Relaxed crystal structures

LiLa2MoO6 (P21/c), relaxed in r2SCAN+U:
{"group": "P2_1/n", "cell": {"a": 5.584, "b": 5.668, "c": 7.977, "beta": 88.94}, "sites": [["La", "4e", 0.9914, 0.0512, 0.2444], ["Mo", "2b", 0.5, 0, 0], ["Li", "2c", 0, 0.5, 0], ["O", "4e", 0.0881, 0.4757, 0.2562], ["O", "4e", 0.6846, 0.2772, 0.0462], ["O", "4e", 0.7093, 0.3062, 0.4542]]}

La2MgMoO6 (P21/c), relaxed in r2SCAN+U:
{"group": "P2_1/n", "cell": {"a": 5.643, "b": 5.703, "c": 7.914, "beta": 89.43}, "sites": [["La", "4e", 0.9878, 0.0418, 0.2477], ["Mo", "2b", 0.5, 0, 0], ["Mg", "2c", 0, 0.5, 0], ["O", "4e", 0.0881, 0.4781, 0.2538], ["O", "4e", 0.7036, 0.2841, 0.0465], ["O", "4e", 0.7049, 0.2902, 0.4508]]}

Mg9Mo3O16 (P2), relaxed in r2SCAN+U:
{"group": "P2", "cell": {"a": 6.007, "b": 6.038, "c": 8.595, "beta": 89.92}, "sites": [["Mg", "2e", 0.2495, 0.235, 0.3844], ["Mg", "2e", 0.247, 0.7427, 0.1222], ["Mg", "1a", 0, 0.2384, 0], ["Mg", "1b", 0, 0.7611, 0.5], ["Mg", "2e", 0.7532, -0.0079, 0.258], ["Mg", "1d", 0.5, 0.7595, 0.5], ["Mo", "1c", 0.5, 0.2347, 0], ["Mo", "2e", 0.7534, 0.4946, 0.2579], ["O", "2e", 0.9798, 0.7313, 0.2545], ["O", "2e", 0.9736, 0.2638, 0.2421], ["O", "2e", 0.2514, 0.9736, 0.5106], ["O", "2e", 0.7441, 0.0138, 0.0094], ["O", "2e", 0.5161, 0.245, 0.2451], ["O", "2e", 0.5263, 0.7139, 0.2472], ["O", "2e", 0.7532, 0.5055, 0.4825], ["O", "2e", 0.7443, 0.4744, 0.0116]]}

Mg4Mo2O9 (P-3c1), no spin, relaxed in r2SCAN+U:
{"group": "P-3c1", "cell": {"a": 5.169, "c": 13.557}, "sites": [["Mo", "4c", 0, 0, 0.345], ["Mg", "4d", "1/3", "2/3", 0.022], ["Mg", "4d", "1/3", "2/3", 0.3149], ["O", "6f", 0.3123, 0, 0.25], ["O", "12g", 0.3372, 0.3057, 0.0869]]}

HfMo2O6 (P21/c), relaxed in r2SCAN+U:
{"group": "P2_1/c", "cell": {"a": 4.728, "b": 4.759, "c": 10.592, "beta": 115.36}, "sites": [["Hf", "2a", 0, 0, 0], ["Mo", "4e", 0.3302, 0.0043, 0.3331], ["O", "4e", 0.043, 0.6985, 0.3345], ["O", "4e", 0.3049, 0.1897, 0.4966], ["O", "4e", 0.3676, 0.6919, 0.6691]]}

Mg3Mo3O8 (P21), relaxed in r2SCAN+U:
{"group": "P2_1", "cell": {"a": 8.638, "b": 8.634, "c": 8.737, "beta": 90.4}, "sites": [["Mg", "2a", 0.0051, 0, 0.2453], ["Mg", "2a", 0.1249, 0.1273, 0.8713], ["Mg", "2a", 0.2436, 0.7564, 0.0025], ["Mg", "2a", 0.2545, 0.2498, 0.5064], ["Mg", "2a", 0.3745, 0.8759, 0.369], ["Mg", "2a", 0.4932, 0.0078, 0.7444], ["Mo", "2a", 0.1239, 0.8765, 0.6195], ["Mo", "2a", 0.1267, 0.6256, 0.3762], ["Mo", "2a", 0.1287, 0.3764, 0.1232], ["Mo", "2a", 0.3729, 0.3753, 0.8817], ["Mo", "2a", 0.3759, 0.6297, 0.6232], ["Mo", "2a", 0.38, 0.1271, 0.1238], ["O", "2a", 0.1041, 0.8827, 0.8661], ["O", "2a", 0.1195, 0.1197, 0.6345], ["O", "2a", 0.1195, 0.6119, 0.1311], ["O", "2a", 0.1226, 0.3762, 0.367], ["O", "2a", 0.1254, 0.3665, 0.885], ["O", "2a", 0.1318, 0.1409, 0.1136], ["O", "2a", 0.1358, 0.626, 0.6228], ["O", "2a", 0.1371, 0.8713, 0.378], ["O", "2a", 0.3629, 0.1299, 0.8822], ["O", "2a", 0.3674, 0.3779, 0.128], ["O", "2a", 0.3719, 0.8641, 0.6119], ["O", "2a", 0.3729, 0.6244, 0.8671], ["O", "2a", 0.3745, 0.6375, 0.3847], ["O", "2a", 0.3804, 0.3947, 0.6379], ["O", "2a", 0.3809, 0.884, 0.1325], ["O", "2a", 0.3907, 0.1201, 0.3725]]}
